Relaxed crystal structures

Dy2Ni3Si5 (Ibam), relaxed in r2SCAN:
{"group": "Ibam", "cell": {"a": 9.528, "b": 11.047, "c": 5.62}, "sites": [["Dy", "8j", 0.2366, 0.3691, 0], ["Ni", "4a", 0, 0, 0.25], ["Ni", "8j", 0.1132, 0.6337, 0], ["Si", "4b", 0.5, 0, 0.25], ["Si", "8g", 0, 0.2353, 0.25], ["Si", "8j", 0.1509, 0.1077, 0]]}

CaNi2Si (P63/mmc), relaxed in LDA:
{"group": "P6_3/mmc", "cell": {"a": 3.908, "c": 9.568}, "sites": [["Ca", "2c", "1/3", "2/3", 0.25], ["Ni", "4f", "1/3", "2/3", 0.5409], ["Si", "2a", 0, 0, 0]]}

ThNi2Si2 (I4/mmm), relaxed in r2SCAN:
{"group": "I4/mmm", "cell": {"a": 4.074, "c": 9.499}, "sites": [["Th", "2a", 0, 0, 0], ["Ni", "4d", 0, 0.5, 0.25], ["Si", "4e", 0, 0, 0.369]]}

Nd3Ni4Si4 (Immm), relaxed in r2SCAN:
{"group": "Immm", "cell": {"a": 4.14, "b": 6.609, "c": 13.803}, "sites": [["Nd", "2a", 0, 0, 0], ["Nd", "4j", 0.5, 0, 0.3691], ["Ni", "8l", 0, 0.3041, 0.3184], ["Si", "4h", 0, 0.1844, 0.5], ["Si", "4i", 0, 0, 0.2161]]}

Ce2Ni3Si5 (Ibam), relaxed in r2SCAN:
{"group": "Ibam", "cell": {"a": 9.624, "b": 11.296, "c": 5.747}, "sites": [["Ce", "8j", 0.2374, 0.3701, 0], ["Ni", "4a", 0, 0, 0.25], ["Ni", "8j", 0.1117, 0.6334, 0], ["Si", "4b", 0.5, 0, 0.25], ["Si", "8g", 0, 0.2367, 0.25], ["Si", "8j", 0.1458, 0.1091, 0]]}

Mg3Ni4Si4 (Immm), relaxed in r2SCAN:
{"group": "Immm", "cell": {"a": 3.794, "b": 6.541, "c": 12.217}, "sites": [["Mg", "2a", 0, 0, 0], ["Mg", "4j", 0.5, 0, 0.373], ["Ni", "8l", 0, 0.3062, 0.3249], ["Si", "4h", 0, 0.1811, 0.5], ["Si", "4i", 0, 0, 0.2231]]}
